Relaxed structures from a DFT study of N on C's site at the Si core of the basal 90° Shockley partial in SiC (P63mc)

They can include metastable forms and reference structures, such as a clean host or a free molecule. Learned potentials proposed many of the starting structures, and made any amorphous part.

The defect in the dipole's cell (C447NSi448, charge +1), relaxed in r2SCAN:
896
Lattice="19.5527 -20.1928 -1.5565 17.7566 20.1928 1.5522 0 0 12.3107" pbc="T T T"
Si 8.975 -2.386 -0.185
C 8.891 -5.504 -0.063
C 17.578 -17.966 -0.014
Si 19.372 -17.342 -0.009
C 19.455 -15.449 -0.011
Si 15.939 -14.796 -0.011
Si 21.244 -14.823 -0.012
C 15.97 -12.907 -0.011
C 21.284 -12.92 -0.013
Si 14.206 -12.276 -0.012
Si 19.512 -12.288 -0.012
Si 24.854 -12.309 -0.02
C 14.205 -10.403 -0.013
C 19.521 -10.396 -0.012
C 24.867 -10.394 -0.015
Si 12.429 -9.791 -0.014
Si 17.742 -9.766 -0.011
Si 23.084 -9.755 -0.012
Si 28.435 -9.762 -0.016
C 12.412 -7.918 -0.019
C 17.721 -7.873 -0.01
C 23.078 -7.842 -0.01
C 28.447 -7.826 -0.008
Si 8.884 -7.353 -0.035
Si 14.171 -7.283 -0.012
Si 19.489 -7.241 -0.009
Si 24.859 -7.199 -0.007
Si 30.241 -7.213 -0.017
C 14.13 -5.406 -0.009
C 19.436 -5.351 -0.008
C 24.833 -5.282 -0.004
C 30.272 -5.284 -0.021
Si 10.645 -4.887 -0.019
Si 5.411 -4.812 -0.021
Si 15.873 -4.749 -0.007
Si 21.198 -4.706 -0.008
Si 32.101 -4.698 -0.009
Si 26.62 -4.625 0.035
C 10.653 -3.056 -0.009
C 5.493 -2.926 -0.019
C 15.773 -2.857 0.001
C 21.082 -2.81 -0.01
C 32.181 -2.791 -0.018
Si 13.987 -2.254 0.003
Si 3.793 -2.237 0.01
Si 19.258 -2.196 -0.005
Si 24.597 -2.104 0.018
Si 30.415 -2.128 -0.032
C 13.783 -0.366 0.027
C 19.052 -0.312 -0.002
C 36.013 -0.305 -0.006
C 26.555 -2.687 0.107
C 4.056 -0.345 0.071
Si 5.934 0.244 0.122
Si 11.989 0.229 0.07
Si 27.158 0.548 0.388
Si 9.406 0.204 1.201
C 8.073 -3.028 1.362
Si 25.067 0.541 1.41
C 8.967 2.096 1.413
C 20.231 -17.98 1.533
C 22.12 -15.465 1.529
C 16.806 -15.434 1.527
Si 23.92 -14.85 1.521
Si 18.585 -14.808 1.527
C 13.326 -12.885 1.528
C 18.623 -12.913 1.527
C 23.954 -12.937 1.521
Si 16.856 -12.282 1.526
Si 22.179 -12.295 1.525
C 11.549 -10.412 1.526
C 16.86 -10.399 1.526
C 22.192 -10.393 1.527
C 27.541 -10.405 1.522
Si 9.773 -9.807 1.524
Si 15.084 -9.777 1.527
Si 20.408 -9.762 1.528
Si 25.761 -9.755 1.525
C 9.765 -7.943 1.511
C 15.063 -7.894 1.525
C 20.392 -7.861 1.529
C 25.764 -7.829 1.53
Si 11.53 -7.325 1.526
Si 16.824 -7.257 1.529
Si 22.167 -7.226 1.53
Si 27.549 -7.191 1.536
C 6.258 -5.456 1.515
C 11.509 -5.465 1.529
C 16.772 -5.372 1.532
C 22.119 -5.33 1.531
C 27.559 -5.266 1.546
Si 8.031 -4.877 1.457
Si 13.242 -4.787 1.529
Si 18.525 -4.726 1.532
Si 23.89 -4.678 1.535
Si 29.385 -4.662 1.532
C 2.892 -2.871 1.541
C 13.167 -2.896 1.541
C 18.41 -2.833 1.535
C 23.768 -2.781 1.541
C 29.454 -2.763 1.501
Si 6.375 -2.358 1.526
Si 11.396 -2.311 1.526
Si 16.606 -2.216 1.542
Si 21.926 -2.172 1.536
Si 33.13 -2.174 1.531
C 21.687 -0.291 1.532
C 33.359 -0.284 1.499
Si 19.885 0.331 1.541
Si 35.165 0.337 1.523
Si 29.923 0.388 1.521
C 14.38 2.178 1.55
C 19.721 2.222 1.542
Si 5.183 2.797 1.544
Si 10.752 2.757 1.515
Si 16.15 2.822 1.546
Si 21.463 2.869 1.541
Si 31.858 2.891 1.543
C 5.249 4.699 1.535
C 10.687 4.661 1.53
C 16.066 4.713 1.542
C 21.394 4.751 1.545
C 31.92 4.775 1.542
Si 7.057 5.309 1.508
Si 12.469 5.316 1.539
Si 17.836 5.356 1.543
Si 28.425 5.458 1.548
C 7.078 7.232 1.526
C 12.444 7.228 1.54
C 17.798 7.251 1.543
C 23.118 7.284 1.547
C 28.426 7.321 1.542
Si 10.655 7.853 1.538
Si 16.013 7.869 1.543
Si 21.341 7.889 1.544
Si 26.651 7.917 1.548
C 10.659 9.774 1.542
C 16.008 9.764 1.544
C 21.329 9.766 1.542
C 26.644 9.776 1.538
Si 14.232 10.4 1.544
Si 19.559 10.396 1.543
Si 24.868 10.384 1.54
C 14.255 12.307 1.547
C 19.574 12.287 1.544
C 24.867 12.251 1.535
Si 16.046 12.927 1.547
Si 21.35 12.899 1.542
C 16.101 14.822 1.55
C 21.392 14.781 1.543
Si 17.899 15.449 1.55
Si 27.664 -2.085 1.614
C 11.155 -0.421 1.592
C 1.346 -0.317 1.551
C 16.389 -0.331 1.558
Si 3.155 0.303 1.567
Si 14.567 0.285 1.583
C 3.354 2.195 1.551
C 30.082 2.279 1.554
C 24.906 2.39 1.552
Si 26.658 2.996 1.604
C 26.663 4.847 1.573
Si 23.143 5.407 1.552
C 18.01 17.345 1.555
Si 16.266 17.994 1.553
C 28.152 -0.241 1.738
C 6.746 -0.522 1.758
C 8.278 -0.526 2.471
Si 8.809 -2.357 2.905
Si 8.884 -7.34 3.045
C 8.88 -5.48 3.02
Si 10.619 -4.832 3.049
Si 24.679 -2.116 3.047
C 30.819 -0.252 3.011
C 24.406 -0.236 3.002
Si 7.942 2.72 2.971
C 7.954 4.644 3.026
C 17.574 -17.965 3.065
Si 19.368 -17.341 3.069
C 19.452 -15.448 3.067
Si 15.95 -14.783 3.067
Si 21.242 -14.822 3.066
C 15.977 -12.899 3.067
C 21.282 -12.919 3.064
Si 14.208 -12.278 3.068
Si 19.511 -12.288 3.066
Si 24.855 -12.312 3.058
C 14.207 -10.406 3.066
C 19.52 -10.396 3.067
C 24.868 -10.397 3.064
Si 12.432 -9.795 3.064
Si 17.741 -9.767 3.067
Si 23.085 -9.757 3.066
Si 28.434 -9.761 3.065
C 12.418 -7.928 3.059
C 17.72 -7.875 3.068
C 23.077 -7.844 3.068
C 28.444 -7.828 3.074
Si 14.173 -7.284 3.063
Si 19.488 -7.242 3.068
Si 24.858 -7.2 3.069
Si 30.237 -7.208 3.076
C 14.133 -5.407 3.064
C 19.435 -5.352 3.071
C 24.833 -5.287 3.069
C 30.264 -5.287 3.082
Si 5.412 -4.818 3.065
Si 15.873 -4.747 3.071
Si 21.197 -4.708 3.071
Si 32.093 -4.7 3.074
Si 26.621 -4.622 3.078
C 5.498 -2.94 3.072
C 10.576 -2.937 3.056
C 15.769 -2.853 3.078
C 21.077 -2.815 3.073
C 32.185 -2.805 3.076
C 26.575 -2.688 3.077
Si 3.788 -2.247 3.08
Si 13.978 -2.248 3.085
Si 19.257 -2.198 3.075
Si 30.421 -2.111 3.065
C 13.698 -0.366 3.14
C 3.974 -0.349 3.11
C 19.042 -0.315 3.073
C 36.001 -0.303 3.075
Si 5.767 0.241 3.146
Si 0.507 0.322 3.093
Si 17.242 0.312 3.086
Si 22.545 0.363 3.051
Si 32.565 0.361 3.051
C 6.069 2.132 3.067
C 11.661 2.121 3.086
C 17.067 2.205 3.082
C 22.351 2.248 3.081
C 32.709 2.252 3.076
C 27.524 2.375 3.148
Si 2.489 2.831 3.092
Si 13.451 2.783 3.089
Si 18.82 2.845 3.079
Si 24.065 2.934 3.103
Si 34.486 2.871 3.076
Si 29.276 2.996 3.092
C 13.376 4.682 3.08
C 18.739 4.731 3.081
C 24.028 4.802 3.101
C 29.3 4.846 3.081
Si 9.758 5.279 3.065
Si 15.156 5.335 3.082
Si 20.497 5.376 3.083
Si 25.78 5.447 3.108
Si 31.07 5.435 3.081
C 9.758 7.21 3.075
C 15.122 7.239 3.082
C 20.462 7.263 3.083
C 25.769 7.311 3.091
Si 7.979 7.863 3.069
Si 13.333 7.859 3.082
Si 18.683 7.879 3.082
Si 23.993 7.906 3.086
Si 29.31 7.918 3.082
C 13.333 9.768 3.083
C 18.673 9.765 3.082
C 23.984 9.771 3.08
Si 11.555 10.417 3.082
Si 16.901 10.398 3.083
Si 22.212 10.391 3.081
C 11.572 12.345 3.085
C 16.921 12.297 3.085
C 22.218 12.271 3.08
Si 13.373 12.947 3.085
Si 18.703 12.918 3.084
Si 23.992 12.869 3.073
C 13.419 14.849 3.087
C 18.757 14.808 3.087
Si 20.543 15.428 3.085
Si 15.231 15.465 3.088
C 15.335 17.364 3.089
Si 18.917 17.98 3.095
Si 11.819 0.22 3.187
Si 27.873 0.566 3.448
Si 8.34 0.214 4.293
C 8.059 -3.007 4.496
Si 29.969 0.538 4.472
C 8.795 2.083 4.503
C 20.23 -17.978 4.607
Si 22.038 -17.358 4.61
C 22.119 -15.463 4.603
C 16.804 -15.436 4.606
Si 18.584 -14.81 4.607
Si 23.919 -14.849 4.596
C 13.322 -12.892 4.607
C 18.623 -12.913 4.606
C 23.954 -12.936 4.597
Si 16.857 -12.282 4.607
Si 22.178 -12.295 4.602
C 11.55 -10.412 4.603
C 16.86 -10.399 4.607
C 22.192 -10.393 4.604
C 27.54 -10.407 4.6
Si 9.774 -9.808 4.598
Si 15.084 -9.775 4.605
Si 20.409 -9.761 4.605
Si 25.761 -9.754 4.603
C 9.766 -7.946 4.584
C 15.062 -7.892 4.604
C 20.394 -7.859 4.607
C 25.762 -7.828 4.608
Si 11.529 -7.323 4.589
Si 16.823 -7.257 4.606
Si 22.169 -7.223 4.607
Si 27.544 -7.18 4.613
C 6.259 -5.462 4.597
C 11.508 -5.459 4.582
C 16.771 -5.372 4.609
C 22.126 -5.324 4.609
C 27.536 -5.243 4.626
Si 8.023 -4.868 4.556
Si 13.248 -4.798 4.603
Si 18.524 -4.727 4.61
Si 23.902 -4.669 4.607
Si 29.34 -4.607 4.609
C 2.894 -2.865 4.621
C 13.182 -2.918 4.613
C 18.409 -2.834 4.613
C 23.81 -2.765 4.6
C 29.338 -2.632 4.605
Si 11.415 -2.364 4.626
Si 6.379 -2.298 4.608
Si 16.608 -2.217 4.617
Si 21.945 -2.171 4.603
Si 33.133 -2.175 4.608
C 1.36 -0.317 4.641
C 16.403 -0.331 4.624
C 21.689 -0.292 4.58
C 33.36 -0.284 4.606
Si 14.592 0.287 4.64
Si 19.886 0.33 4.602
Si 35.162 0.338 4.617
Si 25.113 0.39 4.6
C 3.368 2.189 4.634
C 14.396 2.181 4.623
C 19.717 2.221 4.617
C 24.955 2.286 4.633
C 30.14 2.386 4.621
Si 10.682 2.685 4.598
Si 5.203 2.783 4.627
Si 16.158 2.825 4.621
Si 21.457 2.868 4.617
Si 31.892 2.936 4.617
C 10.654 4.621 4.61
C 5.256 4.689 4.615
C 16.071 4.715 4.62
C 21.391 4.752 4.621
C 26.661 4.833 4.649
C 31.94 4.806 4.618
Si 7.064 5.295 4.588
Si 12.451 5.295 4.616
Si 17.838 5.357 4.62
Si 23.137 5.419 4.627
Si 28.426 5.446 4.631
C 7.081 7.224 4.604
C 12.436 7.217 4.618
C 17.799 7.252 4.621
C 23.114 7.292 4.624
C 28.426 7.313 4.623
Si 10.653 7.854 4.614
Si 16.014 7.87 4.62
Si 21.339 7.892 4.622
Si 26.651 7.915 4.626
C 10.659 9.775 4.619
C 16.008 9.765 4.621
C 21.328 9.768 4.62
C 26.644 9.774 4.616
Si 14.232 10.403 4.621
Si 19.558 10.397 4.621
Si 24.869 10.385 4.617
C 14.254 12.311 4.624
C 19.573 12.287 4.622
C 24.868 12.255 4.612
Si 16.045 12.929 4.624
Si 21.349 12.898 4.62
C 16.1 14.824 4.626
C 21.391 14.779 4.621
Si 17.897 15.451 4.627
C 18.007 17.349 4.632
Si 16.259 17.995 4.631
Si 27.38 -2.062 4.675
C 6.594 -0.402 4.688
Si 3.182 0.299 4.667
Si 26.665 2.975 4.675
C 11.024 -0.534 4.836
C 26.889 -0.234 4.799
C 9.483 -0.554 5.513
Si 8.975 -2.386 5.97
C 17.578 -17.966 6.141
Si 19.372 -17.342 6.146
C 19.455 -15.449 6.145
Si 15.939 -14.796 6.144
Si 21.244 -14.823 6.144
C 15.97 -12.907 6.144
C 21.284 -12.92 6.142
Si 14.206 -12.276 6.144
Si 19.512 -12.288 6.144
Si 24.853 -12.31 6.136
C 14.205 -10.403 6.143
C 19.521 -10.396 6.144
C 24.866 -10.396 6.141
Si 12.429 -9.791 6.141
Si 17.742 -9.766 6.144
Si 23.084 -9.756 6.143
Si 28.434 -9.762 6.14
C 12.412 -7.918 6.136
C 17.721 -7.873 6.145
C 23.077 -7.843 6.146
C 28.444 -7.829 6.147
Si 8.884 -7.353 6.12
Si 14.171 -7.283 6.143
Si 19.489 -7.241 6.146
Si 24.858 -7.199 6.147
Si 30.237 -7.207 6.138
C 8.891 -5.504 6.092
C 14.13 -5.406 6.146
C 19.437 -5.351 6.148
C 30.262 -5.286 6.136
Si 10.645 -4.887 6.136
Si 5.411 -4.812 6.134
Si 15.873 -4.749 6.149
Si 21.199 -4.706 6.146
Si 32.087 -4.692 6.143
C 10.653 -3.056 6.146
C 5.493 -2.926 6.136
C 21.083 -2.81 6.143
C 32.166 -2.786 6.141
Si 19.26 -2.197 6.149
Si 30.384 -2.107 6.129
C 24.229 -0.26 6.104
C 36.011 -0.304 6.149
C 30.642 -0.22 6.08
Si 22.483 0.354 6.129
Si 32.499 0.372 6.124
C 11.688 2.122 6.141
Si 7.953 2.723 6.09
C 7.958 4.647 6.125
Si 9.759 5.283 6.144
Si 7.978 7.863 6.146
C 24.831 -5.284 6.153
Si 26.619 -4.619 6.186
C 15.772 -2.857 6.156
Si 13.987 -2.254 6.158
Si 3.793 -2.237 6.165
Si 24.638 -2.111 6.166
C 13.783 -0.366 6.182
C 4.056 -0.345 6.226
C 19.052 -0.312 6.152
Si 11.989 0.229 6.226
Si 0.502 0.323 6.167
Si 17.236 0.312 6.166
C 6.099 2.142 6.183
C 17.065 2.204 6.162
C 22.342 2.247 6.152
C 32.698 2.254 6.155
C 27.512 2.353 6.227
Si 13.463 2.795 6.153
Si 18.82 2.842 6.159
Si 24.06 2.938 6.154
Si 29.268 2.944 6.176
Si 34.482 2.868 6.158
C 13.381 4.689 6.155
C 18.739 4.73 6.159
C 24.026 4.804 6.159
C 29.293 4.815 6.169
Si 15.159 5.339 6.157
Si 20.498 5.375 6.16
Si 25.78 5.445 6.18
Si 31.063 5.423 6.16
C 9.759 7.212 6.152
C 15.123 7.241 6.158
C 20.463 7.263 6.161
C 25.769 7.31 6.167
Si 13.334 7.859 6.156
Si 18.683 7.879 6.16
Si 23.993 7.905 6.163
Si 29.311 7.919 6.159
C 13.334 9.766 6.158
C 18.673 9.765 6.16
C 23.984 9.77 6.157
Si 11.557 10.413 6.159
Si 16.9 10.398 6.16
Si 22.212 10.391 6.158
C 11.576 12.334 6.163
C 16.921 12.297 6.162
C 22.219 12.27 6.158
Si 13.373 12.946 6.164
Si 18.703 12.918 6.161
Si 23.993 12.866 6.153
C 13.42 14.847 6.167
C 18.757 14.809 6.164
Si 20.544 15.43 6.163
Si 15.231 15.465 6.166
C 15.337 17.363 6.169
Si 18.918 17.98 6.174
C 26.568 -2.683 6.252
Si 5.934 0.244 6.278
Si 27.163 0.541 6.524
Si 9.405 0.204 7.356
C 8.073 -3.028 7.518
Si 8.031 -4.877 7.612
Si 25.072 0.54 7.557
C 8.967 2.096 7.568
C 20.232 -17.98 7.688
C 22.12 -15.465 7.684
C 16.805 -15.436 7.682
Si 23.92 -14.85 7.677
Si 18.584 -14.809 7.682
C 13.325 -12.885 7.683
C 18.623 -12.913 7.682
C 23.954 -12.937 7.677
Si 16.856 -12.282 7.682
Si 22.179 -12.295 7.681
C 11.549 -10.412 7.681
C 16.86 -10.399 7.682
C 22.192 -10.393 7.683
C 27.541 -10.405 7.678
Si 9.773 -9.807 7.679
Si 15.084 -9.777 7.682
Si 20.408 -9.762 7.683
Si 25.761 -9.754 7.68
C 9.765 -7.943 7.666
C 15.063 -7.894 7.681
C 20.392 -7.861 7.685
C 25.764 -7.829 7.685
Si 11.53 -7.325 7.681
Si 16.824 -7.257 7.684
Si 22.167 -7.226 7.685
Si 27.55 -7.19 7.689
C 6.258 -5.456 7.671
C 11.509 -5.464 7.684
C 16.772 -5.372 7.687
C 22.12 -5.329 7.688
C 27.559 -5.264 7.704
Si 13.242 -4.787 7.684
Si 18.525 -4.726 7.687
Si 23.89 -4.677 7.688
Si 29.386 -4.662 7.689
C 2.892 -2.871 7.696
C 13.167 -2.896 7.697
C 18.41 -2.833 7.689
C 23.77 -2.781 7.688
C 29.456 -2.763 7.721
Si 6.375 -2.358 7.681
Si 11.396 -2.311 7.681
Si 16.606 -2.216 7.696
Si 21.927 -2.172 7.686
Si 33.132 -2.174 7.676
C 11.155 -0.421 7.747
C 1.346 -0.317 7.706
C 16.389 -0.331 7.713
C 21.687 -0.291 7.685
C 33.358 -0.283 7.657
Si 3.155 0.303 7.723
Si 14.567 0.285 7.738
Si 19.885 0.331 7.695
Si 35.165 0.337 7.68
Si 29.925 0.388 7.679
C 3.354 2.195 7.706
C 14.38 2.178 7.705
C 19.721 2.222 7.697
C 30.082 2.279 7.717
C 24.907 2.389 7.707
Si 5.183 2.797 7.699
Si 10.752 2.757 7.67
Si 16.15 2.822 7.701
Si 21.463 2.869 7.694
Si 31.858 2.891 7.699
C 5.249 4.699 7.691
C 10.687 4.661 7.686
C 16.066 4.713 7.697
C 21.394 4.751 7.7
C 26.663 4.847 7.729
C 31.92 4.775 7.699
Si 7.057 5.308 7.664
Si 12.469 5.316 7.694
Si 17.836 5.356 7.698
Si 23.143 5.407 7.705
Si 28.425 5.458 7.703
C 7.078 7.232 7.682
C 12.444 7.227 7.696
C 17.798 7.251 7.698
C 23.118 7.284 7.702
C 28.426 7.32 7.698
Si 10.655 7.854 7.693
Si 16.013 7.869 7.698
Si 21.341 7.889 7.699
Si 26.651 7.917 7.703
C 10.659 9.774 7.697
C 16.008 9.765 7.699
C 21.329 9.766 7.698
C 26.644 9.776 7.693
Si 14.232 10.4 7.698
Si 19.559 10.396 7.698
Si 24.868 10.384 7.695
C 14.254 12.308 7.701
C 19.574 12.287 7.699
C 24.867 12.251 7.69
Si 16.045 12.928 7.701
Si 21.35 12.899 7.697
C 16.1 14.823 7.703
C 21.392 14.781 7.698
Si 17.898 15.449 7.704
C 18.009 17.346 7.71
Si 16.263 17.994 7.705
Si 27.665 -2.084 7.76
Si 26.657 2.996 7.755
C 6.746 -0.522 7.913
C 28.152 -0.239 7.89
C 8.278 -0.526 8.627
Si 8.809 -2.357 9.061
Si 7.942 2.72 9.127
C 17.574 -17.966 9.221
Si 19.368 -17.341 9.224
C 19.452 -15.448 9.222
Si 15.949 -14.783 9.222
Si 21.242 -14.822 9.221
C 15.976 -12.9 9.222
C 21.282 -12.92 9.22
Si 14.208 -12.278 9.223
Si 19.511 -12.288 9.221
Si 24.856 -12.311 9.214
C 14.207 -10.406 9.222
C 19.52 -10.396 9.222
C 24.869 -10.395 9.22
Si 12.432 -9.795 9.219
Si 17.741 -9.768 9.222
Si 23.085 -9.756 9.221
Si 28.435 -9.761 9.22
C 12.418 -7.928 9.214
C 17.72 -7.875 9.223
C 23.079 -7.842 9.224
C 28.447 -7.826 9.229
Si 8.884 -7.34 9.2
Si 14.173 -7.284 9.218
Si 19.488 -7.242 9.224
Si 24.86 -7.199 9.223
Si 30.241 -7.213 9.231
C 8.88 -5.48 9.175
C 14.133 -5.407 9.219
C 19.434 -5.352 9.226
C 24.836 -5.284 9.227
C 30.274 -5.284 9.24
Si 5.412 -4.818 9.22
Si 10.619 -4.832 9.204
Si 15.873 -4.747 9.226
Si 21.196 -4.708 9.225
Si 32.109 -4.707 9.227
Si 26.624 -4.626 9.23
C 5.498 -2.94 9.228
C 10.576 -2.937 9.211
C 15.769 -2.853 9.233
C 21.075 -2.815 9.225
C 32.205 -2.812 9.233
C 26.566 -2.686 9.228
Si 3.788 -2.247 9.235
Si 13.978 -2.248 9.24
Si 19.256 -2.198 9.229
Si 24.645 -2.108 9.194
Si 30.461 -2.133 9.222
C 19.042 -0.314 9.228
C 30.81 -0.272 9.182
C 36.003 -0.303 9.23
C 24.4 -0.231 9.156
Si 0.508 0.322 9.248
Si 17.241 0.312 9.241
Si 22.538 0.367 9.203
Si 32.564 0.355 9.211
C 6.069 2.132 9.222
C 11.661 2.121 9.241
C 17.067 2.205 9.237
C 32.707 2.248 9.233
C 22.349 2.25 9.236
Si 2.489 2.831 9.248
Si 13.451 2.783 9.245
Si 18.82 2.845 9.234
Si 34.486 2.869 9.232
Si 29.275 2.999 9.248
C 7.954 4.644 9.181
C 13.376 4.682 9.236
C 18.739 4.731 9.236
C 29.298 4.848 9.238
Si 9.758 5.279 9.22
Si 15.156 5.335 9.237
Si 20.497 5.376 9.237
Si 31.07 5.435 9.237
C 9.758 7.21 9.23
C 15.122 7.239 9.237
C 20.462 7.264 9.238
C 25.769 7.312 9.246
Si 7.979 7.863 9.225
Si 13.334 7.859 9.237
Si 18.683 7.879 9.237
Si 23.993 7.906 9.241
Si 29.31 7.919 9.237
C 13.333 9.768 9.238
C 18.673 9.765 9.237
C 23.984 9.771 9.235
Si 11.555 10.417 9.236
Si 16.9 10.398 9.237
Si 22.212 10.391 9.236
C 11.572 12.345 9.24
C 16.921 12.297 9.239
C 22.218 12.271 9.235
Si 13.373 12.947 9.238
Si 18.703 12.918 9.239
Si 23.992 12.869 9.229
C 13.419 14.848 9.238
C 18.757 14.808 9.241
Si 20.543 15.428 9.239
Si 15.232 15.465 9.241
C 15.336 17.364 9.242
Si 18.917 17.98 9.249
C 13.698 -0.366 9.295
C 3.974 -0.349 9.265
Si 5.768 0.241 9.301
Si 11.819 0.22 9.342
C 27.521 2.378 9.304
Si 24.063 2.937 9.253
C 24.028 4.804 9.256
Si 25.78 5.448 9.262
Si 27.87 0.573 9.587
Si 8.34 0.214 10.448
Si 29.96 0.541 10.628
C 9.766 -7.946 10.739
Si 11.529 -7.323 10.744
C 11.508 -5.459 10.737
Si 8.022 -4.868 10.711
C 8.059 -3.007 10.651
C 21.687 -0.29 10.736
C 8.795 2.083 10.658
Si 7.064 5.295 10.743
C 20.231 -17.978 10.762
Si 22.039 -17.358 10.766
C 22.119 -15.463 10.758
C 16.803 -15.438 10.761
Si 18.584 -14.81 10.762
Si 23.92 -14.848 10.752
C 13.322 -12.892 10.762
C 18.622 -12.914 10.761
C 23.954 -12.936 10.752
Si 16.856 -12.282 10.762
Si 22.178 -12.295 10.758
C 11.55 -10.412 10.758
C 16.86 -10.399 10.762
C 22.192 -10.393 10.76
C 27.541 -10.406 10.755
Si 9.774 -9.808 10.754
Si 15.084 -9.775 10.76
Si 20.409 -9.761 10.761
Si 25.764 -9.751 10.758
C 15.062 -7.892 10.759
C 20.394 -7.859 10.762
C 25.769 -7.818 10.763
Si 16.823 -7.257 10.762
Si 22.169 -7.223 10.763
Si 27.555 -7.176 10.769
C 6.259 -5.462 10.752
C 16.771 -5.371 10.764
C 22.126 -5.323 10.764
C 27.56 -5.209 10.782
Si 13.248 -4.798 10.759
Si 18.524 -4.726 10.765
Si 23.9 -4.67 10.763
Si 29.379 -4.626 10.764
C 2.894 -2.865 10.776
C 13.182 -2.918 10.768
C 18.409 -2.833 10.768
C 23.8 -2.763 10.754
N 29.51 -2.709 10.757
Si 11.415 -2.364 10.781
Si 6.378 -2.298 10.764
Si 16.607 -2.217 10.772
Si 21.933 -2.169 10.758
Si 33.15 -2.177 10.764
Si 27.165 -2.013 10.836
C 6.594 -0.402 10.843
C 1.361 -0.317 10.796
C 16.403 -0.331 10.779
C 33.364 -0.288 10.762
Si 3.183 0.299 10.822
Si 14.592 0.287 10.796
Si 19.882 0.331 10.757
Si 35.166 0.337 10.772
Si 25.087 0.41 10.754
C 3.368 2.189 10.79
C 14.396 2.181 10.778
C 19.716 2.222 10.772
C 24.95 2.294 10.788
C 30.138 2.385 10.777
Si 10.682 2.685 10.754
Si 5.203 2.783 10.783
Si 16.158 2.825 10.776
Si 21.455 2.87 10.773
Si 31.891 2.935 10.773
Si 26.664 2.979 10.831
C 10.654 4.621 10.765
C 5.256 4.689 10.771
C 16.071 4.715 10.775
C 21.391 4.753 10.776
C 26.66 4.834 10.804
C 31.939 4.804 10.774
Si 12.451 5.295 10.771
Si 17.838 5.357 10.775
Si 23.137 5.42 10.782
Si 28.425 5.448 10.787
C 7.081 7.224 10.76
C 12.436 7.217 10.773
C 17.799 7.252 10.776
C 23.114 7.292 10.779
C 28.425 7.314 10.778
Si 10.653 7.854 10.77
Si 16.014 7.87 10.775
Si 21.338 7.892 10.777
Si 26.651 7.916 10.782
C 10.659 9.775 10.774
C 16.009 9.765 10.776
C 21.328 9.768 10.775
C 26.644 9.774 10.771
Si 14.233 10.402 10.776
Si 19.558 10.397 10.776
Si 24.869 10.386 10.772
C 14.255 12.31 10.777
C 19.573 12.287 10.777
C 24.868 12.255 10.767
Si 16.046 12.928 10.778
Si 21.349 12.898 10.775
C 16.101 14.824 10.779
C 21.391 14.779 10.776
Si 17.899 15.45 10.781
C 18.009 17.349 10.787
Si 16.263 17.994 10.783
C 11.024 -0.534 10.991
C 26.877 -0.21 10.956
C 9.483 -0.554 11.668
C 30.628 -0.243 12.222
Si 7.953 2.723 12.246
C 24.224 -0.254 12.26
Si 0.503 0.323 12.323
Si 17.236 0.312 12.321
Si 22.475 0.358 12.286
Si 32.501 0.366 12.276
C 6.099 2.142 12.339
C 11.688 2.122 12.297
C 17.065 2.204 12.318
C 22.34 2.25 12.308
C 32.695 2.249 12.309
Si 13.463 2.795 12.308
Si 18.82 2.843 12.314
Si 24.057 2.942 12.313
Si 29.266 2.947 12.331
Si 34.482 2.866 12.313
C 7.958 4.647 12.281
C 13.381 4.689 12.311
C 18.739 4.73 12.315
C 24.025 4.806 12.315
C 29.292 4.816 12.323
Si 9.759 5.283 12.3
Si 15.159 5.338 12.312
Si 20.498 5.375 12.316
Si 25.78 5.446 12.337
Si 31.063 5.424 12.315
C 9.759 7.212 12.307
C 15.124 7.24 12.313
C 20.463 7.263 12.316
C 25.769 7.31 12.322
Si 7.979 7.863 12.302
Si 13.335 7.858 12.311
Si 18.683 7.879 12.315
Si 23.993 7.905 12.318
Si 29.31 7.92 12.315
C 13.335 9.765 12.313
C 18.673 9.765 12.315
C 23.984 9.77 12.312
Si 11.559 10.411 12.314
Si 16.9 10.398 12.316
Si 22.212 10.391 12.314
C 11.579 12.332 12.318
C 16.921 12.297 12.317
C 22.218 12.27 12.313
Si 13.377 12.942 12.319
Si 18.703 12.918 12.317
Si 23.993 12.866 12.308
C 13.427 14.844 12.323
C 18.757 14.809 12.319
Si 20.544 15.43 12.318
Si 15.238 15.462 12.321
C 15.346 17.361 12.324
Si 18.919 17.98 12.33
C 27.51 2.353 12.382
